Relaxed structures from a DFT study of the aqueous equilibrium [Au(H2O)4]³⁺ ⇌ [Au(OH)(H2O)3]²⁺ + H⁺

They can include metastable forms and fragments. Learned potentials proposed many of the starting structures.

A dissolved species (1 Au, 8 H and 4 O atoms, charge +3, singlet), relaxed in B3LYP-D4 in a continuum of water:
13
pbc="F F F"
Au 0.062 -0.09 -0.051
O 1.588 -0.393 -1.324
O -0.877 0.824 -1.572
O -1.49 0.144 1.197
O 1.086 -1.022 1.405
H -2.35 0.15 0.722
H 0.491 -1.543 1.987
H 1.882 0.451 -1.733
H -1.36 0.177 -2.133
H 2.377 -0.796 -0.901
H -1.426 0.995 1.684
H 1.557 -0.381 1.983
H -1.54 1.483 -1.265

A dissolved species (1 Au, 8 H and 4 O atoms, charge +3, singlet), relaxed in B3LYP-D4 in a continuum of water:
13
pbc="F F F"
Au -0.026 0.073 -0.065
O 0.866 1.647 -0.938
O -1.671 0.565 -1.11
O -1.014 -1.451 0.783
O 1.671 -0.368 0.909
H 0.914 1.548 -1.915
H 1.783 1.796 -0.619
H -2 1.463 -0.882
H -2.417 -0.059 -0.968
H -1.379 -1.207 1.663
H -0.439 -2.237 0.918
H 1.497 -0.745 1.8
H 2.216 -1.026 0.422

A dissolved species (1 Au, 8 H and 4 O atoms, charge +3, singlet), relaxed in B3LYP-D4 in a continuum of water:
13
pbc="F F F"
Au -0.099 -0.08 -0.025
O -1.804 -0.029 -1.087
O -0.896 1.358 1.13
O 1.556 -0.221 1.096
O 0.595 -1.516 -1.245
H -1.755 -0.524 -1.935
H -2.071 0.891 -1.307
H -0.234 2.033 1.398
H -1.279 0.988 1.956
H 1.401 0.066 2.023
H 2.285 0.335 0.741
H 1.134 -1.141 -1.976
H 1.167 -2.16 -0.771

A dissolved species (1 Au, 8 H and 4 O atoms, charge +3, singlet), relaxed in B3LYP-D4 in a continuum of water:
13
pbc="F F F"
Au 0.084 -0.067 -0.021
O 2.084 0.094 -0.137
O -0.087 1.927 -0.12
O 0.364 -2.055 0.098
O -1.902 -0.34 0.05
H 2.386 1.02 -0.263
H 2.526 -0.243 0.674
H -0.045 2.345 0.769
H -0.937 2.207 -0.527
H -0.448 -2.535 0.376
H 0.637 -2.439 -0.765
H -2.327 -0.183 -0.823
H -2.335 0.268 0.691

A dissolved species (1 Au, 8 H and 4 O atoms, charge +3, singlet), relaxed in B3LYP-D4 in a continuum of water:
13
pbc="F F F"
Au 0.053 0.042 0.132
O 0.993 -0.586 -1.526
O 0.423 -1.677 1.107
O -0.342 1.814 -0.725
O -0.796 0.693 1.836
H 1.248 -1.534 -1.483
H 0.433 -0.479 -2.327
H 1.353 -1.975 0.989
H -0.151 -2.407 0.783
H -1.183 1.787 -1.235
H 0.365 2.087 -1.352
H -0.623 1.649 1.985
H -1.773 0.585 1.816

A dissolved species with 12 outer waters (1 Au, 32 H and 16 O atoms, charge +3, singlet), relaxed in B3LYP-D4 in a continuum of water:
49
pbc="F F F"
Au -0.182 0.511 -1.094
O 1.38 1.643 -1.629
O -1.234 1.326 -2.59
O -1.781 -0.552 -0.51
O 0.98 -0.263 0.326
H 2.2 1.028 -1.774
H 1.544 2.238 -0.79
H -1.104 2.36 -2.617
H -2.233 1.13 -2.497
H -1.911 -0.428 0.505
H -1.629 -1.573 -0.683
H 0.781 0.201 1.216
H 0.928 -1.3 0.401
O 1.527 3.048 0.486
H 1.127 2.489 1.183
H 0.862 3.756 0.312
O 1.069 -3.589 2.949
H 1.166 -4.533 3.155
H 1.696 -3.136 3.535
O -0.877 3.829 -2.703
H -1.634 4.289 -3.099
H -0.742 4.247 -1.816
O 0.325 1.122 2.371
H -0.598 0.77 2.427
H 0.737 0.944 3.231
O 1.038 -2.774 0.359
H 1.882 -2.881 -0.143
H 1.161 -3.14 1.27
O -1.325 -2.996 -0.925
H -0.461 -3.096 -0.45
H -1.949 -3.586 -0.474
O -2.022 -0.238 2.026
H -1.866 -1.135 2.442
H -2.9 0.05 2.321
O 3.368 0.115 -2.099
H 3.311 -0.809 -1.755
H 4.205 0.467 -1.756
O -3.705 0.659 -2.288
H -4.296 1.371 -1.994
H -3.543 0.114 -1.496
O -1.566 -2.638 3.094
H -2.105 -3.322 2.667
H -0.643 -2.976 3.051
O 3.263 -2.546 -1.222
H 4.105 -2.751 -0.782
H 3.253 -3.118 -2.007
O -0.381 4.911 -0.228
H -1.154 4.935 0.36
H -0.066 5.829 -0.264

A dissolved species with 12 outer waters (1 Au, 32 H and 16 O atoms, charge +3, singlet), relaxed in B3LYP-D4 in a continuum of water:
49
pbc="F F F"
Au -1.273 -0.627 -0.114
O -0.253 0.183 -1.63
O -2.61 0.849 -0.289
O -2.349 -1.315 1.426
O -0.051 -2.185 0.12
H 0.071 -0.442 -2.358
H 0.612 0.676 -1.301
H -2.279 1.686 -0.822
H -2.896 1.176 0.637
H -1.776 -1.235 2.295
H -2.558 -2.31 1.288
H 0.596 -2.022 0.898
H 0.473 -2.524 -0.716
O 3.211 0.408 -3.205
H 4.014 -0.126 -3.089
H 3.447 1.073 -3.873
O 2.34 0.731 1.598
H 3.099 1.099 2.075
H 1.548 1.268 1.878
O 1.173 -3.169 -1.847
H 1.167 -2.5 -2.576
H 2.108 -3.321 -1.634
O 0.944 -1.099 -3.541
H 1.775 -0.562 -3.571
H 0.582 -1.117 -4.44
O 0.102 2.156 2.108
H 0.104 2.724 1.303
H -0.68 1.59 2.017
O 0.381 3.552 -0.284
H 1.054 2.934 -0.653
H 0.774 4.438 -0.315
O -1.942 2.955 -1.498
H -1.071 3.25 -1.12
H -1.781 2.806 -2.444
O 1.868 1.371 -0.997
H 2.496 1.08 -1.7
H 2.216 1.078 -0.117
O -0.898 -1.159 3.492
H 0.007 -1.345 3.14
H -0.859 -0.26 3.856
O -3.372 1.688 2.032
H -2.857 2.449 2.348
H -3.241 0.999 2.703
O 1.428 -1.701 2.153
H 2.095 -2.351 2.424
H 1.901 -0.837 1.992
O -2.872 -3.813 1.119
H -2.231 -4.227 0.518
H -3.739 -3.973 0.711

A dissolved species with 12 outer waters (1 Au, 32 H and 16 O atoms, charge +3, singlet), relaxed in B3LYP-D4 in a continuum of water:
49
pbc="F F F"
Au 0.705 1.276 -0.65
O 1.792 2.714 -1.539
O -0.812 1.5 -1.947
O -0.307 -0.233 0.171
O 2.171 1.176 0.707
H 1.318 3.076 -2.377
H 2.657 2.24 -1.831
H -1.634 1.759 -1.363
H -1.023 0.594 -2.387
H -0.81 0.116 0.996
H 0.341 -1.016 0.421
H 1.759 0.974 1.66
H 2.798 0.415 0.447
O 0.384 -4.492 -0.247
H 0.702 -4.691 -1.142
H -0.583 -4.536 -0.316
O -4.285 -0.059 -0.072
H -3.994 -0.786 -0.643
H -4.128 -0.373 0.847
O 0.446 3.582 -3.539
H 0.828 3.395 -4.412
H -0.296 2.958 -3.442
O 1.143 0.761 2.962
H 1.267 -0.191 3.189
H 0.179 0.871 2.821
O -2.7 2.078 -0.349
H -3.334 1.308 -0.289
H -3.234 2.857 -0.568
O 1.556 -1.945 3.397
H 2.414 -2.179 3.787
H 0.897 -2.405 3.942
O -1.57 0.893 2.085
H -1.967 1.576 1.509
H -2.327 0.328 2.377
O -1.274 -0.773 -3.04
H -2.113 -0.805 -3.528
H -1.356 -1.453 -2.352
O 3.905 1.344 -2.099
H 3.808 0.513 -1.587
H 3.972 1.071 -3.027
O 1.295 -2.111 0.674
H 1.404 -2.179 1.653
H 0.958 -2.987 0.351
O 3.538 -0.808 -0.2
H 2.83 -1.464 0.02
H 4.337 -1.103 0.265
O -3.727 -0.715 2.598
H -3.539 -1.641 2.82
H -4.392 -0.43 3.246
